Relaxed crystal structures

Sc2Ir6B3 (R-3m), relaxed in PBE:
{"group": "R-3m", "cell": {"a": 5.581, "c": 17.554}, "sites": [["Sc", "6c", 0, 0, 0.1136], ["Ir", "18h", 0.5003, 0.4997, 0.0822], ["B", "6c", 0, 0, 0.3343], ["B", "3b", 0, 0, 0.5]]}

ScIr3B2 (P-62m), relaxed in PBE:
{"group": "P-62m", "cell": {"a": 5.443, "c": 3.045}, "sites": [["Sc", "1a", 0, 0, 0], ["Ir", "3g", 0.4676, 0, 0.5], ["B", "2c", "1/3", "2/3", 0]]}

Sc3Ir9B4 (R-3m), relaxed in PBE:
{"group": "R-3m", "cell": {"a": 5.649, "c": 24.476}, "sites": [["Sc", "3a", 0, 0, 0], ["Sc", "6c", 0, 0, 0.1258], ["Ir", "9e", 0.5, 0, 0], ["Ir", "18h", 0.4972, 0.5028, 0.1168], ["B", "6c", 0, 0, 0.394], ["B", "6c", 0, 0, 0.2705]]}

ScIr3B2 (P6/mmm), relaxed in PBE:
{"group": "P6/mmm", "cell": {"a": 5.682, "c": 2.905}, "sites": [["Sc", "1b", 0, 0, 0.5], ["Ir", "3g", 0.5, 0, 0.5], ["B", "2c", "1/3", "2/3", 0]]}

Sc2Ir5B3 (P4/mbm), relaxed in PBE:
{"group": "P4/mbm", "cell": {"a": 9.316, "c": 3.058}, "sites": [["Sc", "4g", 0.1751, 0.6751, 0], ["B", "2b", 0, 0, 0.5], ["Ir", "2c", 0, 0.5, 0.5], ["Ir", "8j", 0.0705, 0.213, 0.5], ["B", "4g", 0.3731, 0.8731, 0]]}

ScIr3B2 (P-62m), relaxed in PBE:
{"group": "P-62m", "cell": {"a": 9.527, "c": 3.057}, "sites": [["Sc", "3f", 0.4189, 0, 0], ["Ir", "3g", 0.1663, 0, 0.5], ["Ir", "6k", 0.7089, 0.1904, 0.5], ["B", "3g", 0.7489, 0, 0.5], ["B", "2c", "1/3", "2/3", 0], ["B", "1a", 0, 0, 0]]}

ScVIr5B3 (Cmmm), relaxed in PBE:
{"group": "Cmmm", "cell": {"a": 13.226, "b": 12.993, "c": 3.002}, "sites": [["Sc", "4g", 0.1764, 0, 0], ["V", "4i", 0, 0.3241, 0], ["Ir", "2d", 0, 0, 0.5], ["Ir", "2c", 0.5, 0, 0.5], ["Ir", "8q", 0.1075, 0.1828, 0.5], ["Ir", "8q", 0.3241, 0.1094, 0.5], ["B", "4i", 0, 0.1298, 0], ["B", "4g", 0.3755, 0, 0], ["B", "4f", 0.25, 0.25, 0.5]]}

Sc4Ir11B5 (P4/m), relaxed in PBE:
{"group": "P4/m", "cell": {"a": 9.373, "c": 3.098}, "sites": [["Sc", "4j", 0.1752, 0.6778, 0], ["Ir", "1a", 0, 0, 0], ["B", "1d", 0.5, 0.5, 0.5], ["Ir", "2f", 0, 0.5, 0.5], ["Ir", "4k", 0.0757, 0.2242, 0.5], ["Ir", "4k", 0.5658, 0.2871, 0.5], ["B", "4j", 0.3824, 0.8695, 0]]}
